Relaxed structures from a DFT study of Sn on Si's site at the 90° Shockley partial in Si (Fd-3m)

They can include metastable forms and reference structures, such as a clean host or a free molecule. Learned potentials proposed many of the starting structures, and made any amorphous part.

The defect in the dipole's cell (Si575Sn), relaxed in r2SCAN:
576
Lattice="18.8602 -18.9094 0.0129 21.0645 18.9094 -0.0214 0 0 15.3992" pbc="T T T"
Si 19.64 -16.15 0.019
Si 21.828 -15.349 0.019
Si 15.072 -12.995 0.016
Si 21.738 -12.992 0.014
Si 17.293 -12.202 0.017
Si 23.923 -12.163 0.012
Si 10.55 -9.862 0.017
Si 17.262 -9.837 0.013
Si 23.898 -9.822 0.008
Si 19.487 -9.053 0.012
Si 19.518 -6.693 0.011
Si 26.126 -6.701 0.002
Si 8.259 -5.883 0.01
Si 15.07 -5.897 0.005
Si 21.745 -5.902 0.009
Si 28.337 -5.933 0.023
Si 34.832 -3.633 -0.001
Si 15.167 -3.532 0.003
Si 21.832 -3.542 0.018
Si 3.682 -2.757 0.021
Si 17.44 -2.757 0.003
Si 24.059 -2.749 0.013
Si 17.739 -0.407 0.012
Si 1.082 0.397 0.031
Si 20.26 2.748 0.005
Si 34.017 2.708 0.016
Si 7.339 2.788 0.002
Si 13.745 2.89 0.016
Si 22.509 3.546 0.005
Si 36.226 3.55 0.006
Si 15.954 3.604 0.006
Si 29.361 5.837 0.024
Si 16.016 5.939 0.009
Si 22.617 5.905 0.004
Si 31.61 6.647 0
Si 11.652 6.721 -0.01
Si 18.226 6.711 0.003
Si 24.861 6.682 0.006
Si 11.653 9.038 0.004
Si 24.892 9.049 0.003
Si 18.248 9.057 0.005
Si 13.851 9.823 0.027
Si 27.128 9.83 0.015
Si 20.456 9.85 -0.001
Si 20.423 12.205 -0.003
Si 27.103 12.205 0.002
Si 16.024 12.94 -0.008
Si 22.631 12.997 -0.005
Si 22.539 15.355 -0.006
Si 18.123 16.136 -0.002
Si 28.387 -3.585 0.068
Si 3.348 -0.398 0.082
Si 7.63 0.426 0.071
Si 29.332 3.443 0.052
Si 13.827 12.159 0.058
Si 30.601 -2.846 0.159
Si 13.349 0.609 0.262
Si 31.138 -0.602 0.666
Si 11.136 0.613 1.254
Si 33.343 -0.604 1.664
Si 11.718 -3.425 1.805
Si 10.579 2.863 1.76
Si 16.325 -16.145 1.944
Si 18.526 -15.344 1.945
Si 18.424 -12.988 1.939
Si 25.024 -12.96 1.923
Si 13.897 -12.254 1.939
Si 20.631 -12.198 1.937
Si 13.893 -9.862 1.93
Si 20.598 -9.842 1.933
Si 27.188 -9.822 1.907
Si 16.132 -9.063 1.94
Si 29.407 -9.1 1.926
Si 9.431 -9.039 1.944
Si 22.806 -9.042 1.934
Si 29.402 -6.779 1.932
Si 16.165 -6.687 1.941
Si 22.834 -6.692 1.932
Si 9.435 -6.636 1.931
Si 18.412 -5.908 1.937
Si 25.049 -5.908 1.926
Si 11.687 -5.824 1.869
Si 25.137 -3.555 1.927
Si 4.836 -3.534 1.949
Si 18.507 -3.544 1.943
Si 33.754 -2.894 1.93
Si 14.054 -2.704 1.906
Si 20.754 -2.75 1.936
Si 21.043 -0.399 1.913
Si 27.612 -0.421 1.884
Si 23.316 0.394 1.863
Si 37.712 0.404 1.918
Si 23.619 2.744 1.919
Si 4.075 2.76 1.934
Si 16.967 2.755 1.936
Si 32.733 3.388 1.932
Si 19.193 3.547 1.932
Si 25.91 3.504 1.92
Si 6.227 3.607 1.905
Si 12.715 3.72 1.924
Si 32.721 5.803 1.922
Si 19.297 5.902 1.928
Si 25.985 5.878 1.924
Si 12.74 6.025 1.937
Si 14.951 6.737 1.936
Si 21.521 6.7 1.927
Si 8.343 6.765 1.862
Si 28.266 9.033 1.939
Si 14.956 9.065 1.947
Si 21.555 9.059 1.926
Si 17.155 9.847 1.931
Si 23.779 9.851 1.925
Si 17.119 12.189 1.93
Si 23.755 12.214 1.923
Si 19.311 12.989 1.924
Si 25.979 13.01 1.927
Si 19.223 15.339 1.922
Si 21.405 16.144 1.92
Si 21.084 18.503 1.928
Si 31.593 -6.009 2.02
Si 27.355 -2.78 1.975
Si 7.059 -2.706 1.956
Si 14.53 -0.377 2.008
Si 4.48 0.414 2.001
Si 16.746 0.401 1.959
Si 30.383 2.651 2.034
Si 28.249 6.635 1.962
Si 31.579 -3.683 2.09
Si 6.793 -0.34 2.107
Si 29.809 0.344 2.325
Si 11.234 -0.345 3.462
Si 34.254 0.338 3.681
Si 9.469 3.681 3.695
Si 26.09 -9.07 3.839
Si 12.775 -9.032 3.847
Si 26.093 -6.742 3.849
Si 12.791 -6.633 3.825
Si 24.07 -2.758 3.846
Si 10.659 -2.65 3.754
Si 24.293 -0.402 3.822
Si 36.567 -0.416 3.786
Si 1.105 0.406 3.848
Si 26.51 0.378 3.773
Si 33.986 2.704 3.83
Si 13.689 2.772 3.827
Si 22.521 3.545 3.843
Si 36.21 3.532 3.837
Si 22.627 5.909 3.847
Si 9.451 6.005 3.764
Si 24.871 6.696 3.842
Si 24.908 9.069 3.845
Si 20.415 12.194 3.849
Si 27.146 12.255 3.847
Si 22.622 12.986 3.847
Si 22.527 15.343 3.842
Si 18.112 16.146 3.84
Si 19.648 -16.145 3.87
Si 21.833 -15.342 3.871
Si 15.064 -13.011 3.859
Si 21.735 -12.992 3.862
Si 17.288 -12.214 3.862
Si 23.927 -12.194 3.857
Si 10.547 -9.87 3.864
Si 23.891 -9.851 3.855
Si 17.262 -9.849 3.859
Si 19.487 -9.061 3.858
Si 19.519 -6.701 3.856
Si 28.309 -6.042 3.854
Si 15.052 -5.871 3.864
Si 21.743 -5.905 3.855
Si 8.323 -5.803 3.864
Si 28.333 -3.734 3.86
Si 34.82 -3.61 3.881
Si 15.12 -3.495 3.869
Si 21.843 -3.549 3.85
Si 8.311 -3.388 3.855
Si 3.661 -2.765 3.865
Si 17.409 -2.743 3.865
Si 3.337 -0.405 3.871
Si 17.72 -0.394 3.92
Si 13.432 0.418 3.901
Si 19.991 0.399 3.87
Si 26.982 2.706 3.876
Si 20.271 2.75 3.854
Si 7.295 2.891 3.857
Si 15.903 3.552 3.857
Si 29.355 5.825 3.916
Si 15.995 5.904 3.859
Si 31.607 6.635 3.855
Si 18.21 6.687 3.852
Si 11.644 6.769 3.852
Si 18.24 9.037 3.851
Si 11.639 9.09 3.859
Si 13.857 9.817 3.878
Si 20.447 9.839 3.852
Si 27.149 9.864 3.855
Si 13.841 12.14 3.91
Si 16.02 12.956 3.863
Si 30.466 -2.868 4.026
Si 29.321 3.426 3.98
Si 7.704 0.601 4.123
Si 29.907 -0.616 4.532
Si 9.907 0.604 5.123
Si 27.691 -0.609 5.517
Si 10.446 2.847 5.627
Si 11.708 -3.436 5.74
Si 27.296 -2.895 5.745
Si 33.414 -0.43 5.715
Si 37.698 0.396 5.706
Si 8.357 6.746 5.714
Si 21.104 18.51 5.743
Si 16.299 -16.155 5.787
Si 18.507 -15.357 5.793
Si 18.413 -12.998 5.79
Si 25.023 -12.945 5.796
Si 13.94 -12.207 5.784
Si 20.622 -12.208 5.789
Si 20.587 -9.853 5.786
Si 13.914 -9.831 5.771
Si 27.195 -9.831 5.759
Si 22.795 -9.061 5.779
Si 29.401 -9.069 5.794
Si 9.429 -9.046 5.79
Si 16.149 -9.049 5.781
Si 16.179 -6.682 5.778
Si 22.815 -6.714 5.78
Si 29.397 -6.745 5.804
Si 9.434 -6.645 5.786
Si 31.601 -6 5.845
Si 18.423 -5.906 5.78
Si 25.025 -5.943 5.773
Si 11.681 -5.832 5.764
Si 4.821 -3.551 5.782
Si 25.085 -3.607 5.774
Si 18.521 -3.547 5.774
Si 33.707 -2.793 5.784
Si 7.029 -2.709 5.772
Si 14.015 -2.698 5.819
Si 20.766 -2.75 5.77
Si 21.059 -0.4 5.787
Si 4.319 0.408 5.823
Si 16.588 0.406 5.845
Si 23.297 0.408 5.767
Si 16.955 2.749 5.785
Si 4.079 2.772 5.783
Si 23.597 2.759 5.777
Si 19.19 3.54 5.777
Si 25.867 3.546 5.772
Si 32.858 3.508 5.787
Si 6.236 3.629 5.8
Si 12.661 3.574 5.751
Si 12.708 5.916 5.756
Si 19.296 5.899 5.777
Si 25.968 5.908 5.775
Si 32.783 5.882 5.775
Si 14.917 6.694 5.784
Si 21.523 6.69 5.774
Si 28.227 6.67 5.809
Si 14.938 9.035 5.799
Si 21.555 9.05 5.774
Si 28.257 9.054 5.787
Si 17.146 9.815 5.775
Si 23.78 9.838 5.773
Si 17.122 12.156 5.772
Si 23.751 12.201 5.77
Si 19.307 12.988 5.771
Si 25.972 12.995 5.771
Si 19.225 15.345 5.763
Si 21.411 16.148 5.765
Si 31.581 -3.677 5.9
Si 6.527 -0.375 5.883
Si 14.266 -0.338 5.947
Si 30.634 2.682 5.888
Si 31.229 0.373 6.177
Si 9.814 -0.375 7.309
Si 26.762 0.365 7.516
Si 10.408 -2.683 7.597
Si 24.445 -0.406 7.633
Si 34.516 0.372 7.604
Si 9.465 3.671 7.586
Si 9.443 5.993 7.639
Si 19.64 -16.15 7.719
Si 21.828 -15.349 7.719
Si 15.071 -12.996 7.715
Si 21.738 -12.992 7.713
Si 17.292 -12.203 7.716
Si 23.923 -12.163 7.712
Si 10.549 -9.863 7.717
Si 17.261 -9.838 7.712
Si 23.898 -9.821 7.707
Si 12.785 -9.052 7.698
Si 19.486 -9.053 7.71
Si 26.106 -9.042 7.684
Si 12.814 -6.667 7.675
Si 19.517 -6.693 7.71
Si 26.126 -6.702 7.697
Si 8.259 -5.883 7.71
Si 15.07 -5.897 7.705
Si 21.744 -5.903 7.706
Si 28.336 -5.932 7.724
Si 28.384 -3.583 7.689
Si 34.829 -3.635 7.672
Si 8.185 -3.51 7.699
Si 15.167 -3.532 7.704
Si 21.83 -3.543 7.696
Si 3.681 -2.757 7.72
Si 17.44 -2.757 7.704
Si 24.055 -2.749 7.681
Si 17.739 -0.407 7.713
Si 36.726 -0.41 7.663
Si 1.082 0.397 7.731
Si 19.977 0.399 7.694
Si 20.26 2.748 7.705
Si 27.018 2.718 7.653
Si 34.015 2.706 7.714
Si 7.339 2.788 7.7
Si 13.746 2.89 7.716
Si 29.331 3.44 7.743
Si 22.509 3.546 7.704
Si 36.225 3.549 7.705
Si 15.954 3.604 7.707
Si 29.361 5.835 7.72
Si 16.016 5.939 7.709
Si 22.617 5.905 7.704
Si 31.609 6.646 7.699
Si 11.652 6.721 7.675
Si 18.226 6.711 7.703
Si 24.861 6.682 7.707
Si 11.653 9.037 7.676
Si 24.892 9.049 7.704
Si 18.248 9.057 7.705
Si 13.85 9.824 7.724
Si 27.128 9.83 7.715
Si 20.456 9.85 7.699
Si 20.422 12.205 7.697
Si 27.103 12.205 7.702
Si 16.023 12.939 7.688
Si 22.631 12.996 7.696
Si 22.538 15.355 7.693
Si 18.119 16.135 7.684
Si 3.348 -0.398 7.781
Si 7.63 0.426 7.771
Si 13.826 12.16 7.76
Si 30.597 -2.849 7.859
Si 13.35 0.609 7.963
Si 31.136 -0.606 8.363
Si 11.136 0.614 8.954
Si 33.342 -0.609 9.364
Si 11.719 -3.425 9.505
Si 27.28 -2.707 9.513
Si 10.579 2.865 9.459
Si 16.323 -16.146 9.643
Si 18.523 -15.346 9.644
Si 18.422 -12.989 9.638
Si 25.023 -12.964 9.622
Si 13.897 -12.255 9.638
Si 20.629 -12.199 9.636
Si 13.893 -9.862 9.63
Si 20.597 -9.843 9.632
Si 27.187 -9.826 9.605
Si 16.133 -9.063 9.639
Si 29.417 -9.131 9.607
Si 9.431 -9.04 9.643
Si 22.805 -9.044 9.633
Si 29.417 -6.82 9.608
Si 16.167 -6.687 9.641
Si 22.836 -6.691 9.631
Si 9.435 -6.636 9.63
Si 18.414 -5.908 9.637
Si 25.053 -5.907 9.621
Si 11.687 -5.824 9.569
Si 4.834 -3.534 9.649
Si 18.517 -3.544 9.64
Si 25.105 -3.549 9.601
Si 33.778 -2.897 9.612
Si 20.767 -2.751 9.629
Si 14.057 -2.703 9.608
Si 21.046 -0.399 9.612
Si 27.596 -0.377 9.557
Si 23.318 0.393 9.561
Si 37.709 0.402 9.616
Si 23.621 2.743 9.617
Si 4.074 2.758 9.634
Si 16.968 2.755 9.636
Si 32.732 3.387 9.63
Si 19.194 3.547 9.633
Si 25.914 3.495 9.613
Si 6.226 3.604 9.604
Si 12.713 3.725 9.621
Si 32.721 5.802 9.621
Si 19.297 5.902 9.629
Si 25.988 5.871 9.621
Si 12.737 6.031 9.629
Si 14.95 6.737 9.634
Si 21.521 6.699 9.628
Si 8.341 6.761 9.56
Si 28.267 9.031 9.638
Si 14.954 9.065 9.645
Si 21.555 9.059 9.627
Si 17.153 9.848 9.629
Si 23.779 9.848 9.626
Si 17.118 12.191 9.627
Si 23.755 12.212 9.624
Si 19.31 12.989 9.623
Si 25.979 13.009 9.627
Si 19.214 15.339 9.615
Si 21.399 16.143 9.616
Si 21.081 18.501 9.626
Si 31.594 -6.008 9.726
Si 7.058 -2.707 9.656
Si 14.531 -0.375 9.709
Si 4.479 0.412 9.701
Si 16.748 0.401 9.66
Si 30.381 2.653 9.729
Si 28.25 6.632 9.66
Si 31.609 -3.678 9.776
Si 6.792 -0.341 9.807
Si 29.804 0.349 10.017
Si 11.234 -0.344 11.162
Si 34.252 0.335 11.381
Si 9.468 3.68 11.394
Si 26.068 -9.101 11.538
Si 12.776 -9.031 11.547
Si 26.064 -6.782 11.549
Si 12.793 -6.632 11.524
Sn 28.328 -3.759 11.544
Si 24.077 -2.753 11.546
Si 10.659 -2.65 11.453
Si 24.294 -0.399 11.523
Si 36.566 -0.418 11.486
Si 1.102 0.402 11.546
Si 26.512 0.375 11.477
Si 33.984 2.703 11.529
Si 13.687 2.779 11.527
Si 22.524 3.542 11.544
Si 36.208 3.531 11.537
Si 22.629 5.906 11.547
Si 9.45 6.005 11.463
Si 24.875 6.687 11.543
Si 24.91 9.062 11.545
Si 20.413 12.195 11.548
Si 27.146 12.253 11.547
Si 22.62 12.986 11.546
Si 22.52 15.342 11.541
Si 18.112 16.145 11.54
Si 19.643 -16.15 11.569
Si 21.828 -15.349 11.57
Si 15.064 -13.011 11.559
Si 21.727 -13.002 11.562
Si 17.288 -12.214 11.561
Si 23.918 -12.211 11.557
Si 10.548 -9.87 11.563
Si 23.874 -9.874 11.554
Si 17.263 -9.849 11.559
Si 19.488 -9.061 11.557
Si 19.523 -6.701 11.556
Si 28.309 -6.243 11.554
Si 15.055 -5.871 11.563
Si 21.748 -5.904 11.555
Si 8.322 -5.803 11.564
Si 34.821 -3.61 11.581
Si 15.127 -3.494 11.569
Si 21.85 -3.549 11.551
Si 8.311 -3.389 11.554
Si 3.656 -2.767 11.564
Si 17.419 -2.743 11.566
Si 3.334 -0.407 11.57
Si 17.724 -0.394 11.621
Si 13.431 0.422 11.6
Si 19.996 0.397 11.571
Si 20.273 2.748 11.554
Si 26.985 2.704 11.577
Si 7.295 2.89 11.556
Si 15.903 3.553 11.556
Si 29.356 5.824 11.616
Si 15.993 5.905 11.559
Si 31.608 6.636 11.555
Si 18.208 6.688 11.552
Si 11.644 6.766 11.551
Si 18.237 9.039 11.55
Si 11.641 9.085 11.558
Si 13.857 9.814 11.578
Si 20.445 9.839 11.552
Si 27.15 9.861 11.555
Si 13.844 12.137 11.61
Si 16.022 12.957 11.563
Si 30.626 -2.785 11.732
Si 29.324 3.426 11.681
Si 7.703 0.601 11.823
Si 29.925 -0.59 12.237
Si 9.907 0.605 12.823
Si 27.698 -0.587 13.238
Si 10.445 2.848 13.327
Si 11.71 -3.435 13.438
Si 33.418 -0.43 13.42
Si 37.697 0.395 13.406
Si 8.356 6.742 13.415
Si 21.102 18.509 13.444
Si 16.298 -16.156 13.487
Si 18.506 -15.358 13.493
Si 18.412 -12.999 13.49
Si 25.021 -12.949 13.496
Si 13.942 -12.204 13.484
Si 20.621 -12.21 13.488
Si 20.586 -9.853 13.487
Si 13.916 -9.829 13.47
Si 27.193 -9.835 13.46
Si 22.794 -9.062 13.48
Si 29.411 -9.099 13.512
Si 9.429 -9.046 13.489
Si 16.151 -9.048 13.481
Si 29.412 -6.786 13.526
Si 16.182 -6.681 13.477
Si 22.819 -6.713 13.481
Si 9.434 -6.646 13.485
Si 31.604 -6 13.541
Si 18.426 -5.906 13.48
Si 25.031 -5.941 13.477
Si 11.681 -5.832 13.463
Si 4.819 -3.552 13.48
Si 25.058 -3.601 13.495
Si 18.531 -3.547 13.477
Si 20.78 -2.751 13.478
Si 33.734 -2.793 13.504
Si 7.028 -2.71 13.47
Si 14.017 -2.697 13.517
Si 21.064 -0.401 13.489
Si 4.318 0.406 13.522
Si 16.589 0.407 13.544
Si 23.303 0.406 13.472
Si 16.955 2.749 13.483
Si 4.078 2.77 13.483
Si 23.6 2.756 13.48
Si 19.19 3.54 13.475
Si 25.874 3.533 13.481
Si 32.861 3.514 13.488
Si 6.235 3.626 13.5
Si 12.659 3.578 13.454
Si 12.705 5.922 13.462
Si 19.295 5.899 13.476
Si 25.971 5.898 13.479
Si 32.786 5.886 13.475
Si 14.916 6.694 13.484
Si 21.523 6.689 13.472
Si 28.228 6.668 13.51
Si 14.937 9.034 13.5
Si 21.555 9.05 13.473
Si 28.258 9.052 13.487
Si 17.144 9.816 13.477
Si 23.78 9.836 13.472
Si 17.122 12.158 13.473
Si 23.75 12.2 13.468
Si 19.306 12.988 13.472
Si 25.972 12.994 13.47
Si 19.22 15.345 13.467
Si 21.406 16.146 13.467
Si 31.616 -3.674 13.618
Si 27.233 -2.829 13.599
Si 6.526 -0.375 13.583
Si 14.267 -0.336 13.646
Si 30.637 2.694 13.595
Si 31.239 0.393 13.887
Si 9.814 -0.375 15.008
Si 26.774 0.357 15.245
Si 10.408 -2.683 15.295
Si 24.452 -0.407 15.34
Si 34.522 0.374 15.305
Si 9.465 3.671 15.287
Si 9.442 5.993 15.342
Si 12.786 -9.052 15.397
Si 26.106 -9.042 15.385
Si 12.814 -6.667 15.374
Si 8.185 -3.51 15.397
Si 36.73 -0.41 15.366
Si 19.977 0.399 15.393
Si 27.021 2.712 15.375
